Relaxed surfaces of Pt5LiCu3 (P-3m1)

Miller indices refer to the conventional cell with roughly a = 5.4 Å, c = 19.6 Å. A slab's termination, or an adsorbate's site, needn't be the most stable one. Unless it was free, the lattice is the bulk crystal's, which may come from another functional.

A (0001) slab (12 Cu, 4 Li and 20 Pt atoms), relaxed in RPBE:
36
Lattice="5.5119 0 0 -2.7559 4.7734 0 0 0 31.6046" pbc="T T F"
Pt 1.372 0.792 7.147
Pt 4.14 0.792 7.147
Pt 2.756 3.189 7.147
Pt 0 3.182 7.178
Li 0 0 9.262
Cu 2.756 0.012 9.3
Cu 1.389 2.381 9.3
Cu 4.123 2.381 9.3
Pt 1.378 0.795 11.472
Pt 4.134 0.795 11.472
Pt 0 3.182 11.477
Pt 2.756 3.183 11.472
Cu 0 1.589 13.635
Li 2.756 1.591 13.632
Cu -1.38 3.979 13.635
Cu 1.38 3.979 13.635
Pt 0 0 15.802
Pt 2.756 0 15.802
Pt -1.378 2.387 15.802
Pt 1.378 2.387 15.802
Cu 1.376 0.794 17.97
Cu 4.136 0.794 17.97
Li 0 3.182 17.973
Cu 2.756 3.185 17.97
Pt 0 1.591 20.133
Pt 2.756 1.591 20.128
Pt -1.378 3.978 20.133
Pt 1.378 3.978 20.133
Li 0 0 22.342
Cu -1.367 2.393 22.305
Cu 1.367 2.393 22.305
Cu 0 4.761 22.305
Pt 2.756 1.591 24.427
Pt 0 1.585 24.458
Pt -1.384 3.981 24.458
Pt 1.384 3.981 24.458

A (0001) slab with O added as an adsorbate (12 Cu, 4 Li, 1 O and 20 Pt atoms), relaxed in RPBE with the first 28 atoms held:
37
Lattice="5.5119 0 0 -2.7559 4.7734 0 0 0 31.6046" pbc="T T F"
Pt 1.372 0.792 5.897
Pt 4.14 0.792 5.897
Pt 0 3.182 5.928
Pt 2.756 3.189 5.897
Li 0 0 8.012
Cu 2.756 0.012 8.05
Cu 1.389 2.381 8.05
Cu 4.123 2.381 8.05
Pt 1.378 0.795 10.222
Pt 4.134 0.795 10.222
Pt 0 3.182 10.227
Pt 2.756 3.183 10.222
Cu 0 1.589 12.385
Li 2.756 1.591 12.382
Cu -1.38 3.979 12.385
Cu 1.38 3.979 12.385
Pt 0 0 14.552
Pt 2.756 0 14.552
Pt -1.378 2.387 14.552
Pt 1.378 2.387 14.552
Cu 1.376 0.794 16.72
Cu 4.136 0.794 16.72
Li 0 3.182 16.723
Cu 2.756 3.185 16.72
Pt 0 1.591 18.883
Pt 2.756 1.591 18.878
Pt -1.378 3.978 18.883
Pt 1.378 3.978 18.883
Cu -1.378 2.387 21.065
Cu 1.372 2.395 21.062
Cu 0.004 4.764 21.062
Li 2.748 4.769 21.094
Pt 2.818 1.627 23.237
Pt 1.376 3.977 23.197
Pt -0.084 1.627 23.261
Pt -1.389 3.887 23.261
O 1.373 0.793 24.404

A (0001) slab with O added as an adsorbate (12 Cu, 4 Li, 1 O and 20 Pt atoms), relaxed in RPBE with the first 28 atoms held:
37
Lattice="5.5119 0 0 -2.7559 4.7734 0 0 0 31.6046" pbc="T T F"
Pt 1.372 0.792 5.897
Pt 4.14 0.792 5.897
Pt 0 3.182 5.928
Pt 2.756 3.189 5.897
Li 0 0 8.012
Cu 2.756 0.012 8.05
Cu 1.389 2.381 8.05
Cu 4.123 2.381 8.05
Pt 1.378 0.795 10.222
Pt 4.134 0.795 10.222
Pt 0 3.182 10.227
Pt 2.756 3.183 10.222
Cu 0 1.589 12.385
Li 2.756 1.591 12.382
Cu -1.38 3.979 12.385
Cu 1.38 3.979 12.385
Pt 0 0 14.552
Pt 2.756 0 14.552
Pt -1.378 2.387 14.552
Pt 1.378 2.387 14.552
Cu 1.376 0.794 16.72
Cu 4.136 0.794 16.72
Li 0 3.182 16.723
Cu 2.756 3.185 16.72
Pt 0 1.591 18.883
Pt 2.756 1.591 18.878
Pt -1.378 3.978 18.883
Pt 1.378 3.978 18.883
Li 0.001 0 21.111
Cu -1.362 2.393 21.06
Cu 1.366 2.394 21.06
Cu 0.002 4.757 21.06
Pt 2.759 1.59 23.186
Pt 0.004 1.672 23.288
Pt -1.302 3.934 23.284
Pt 1.31 3.934 23.288
O -2.75 4.77 24.434
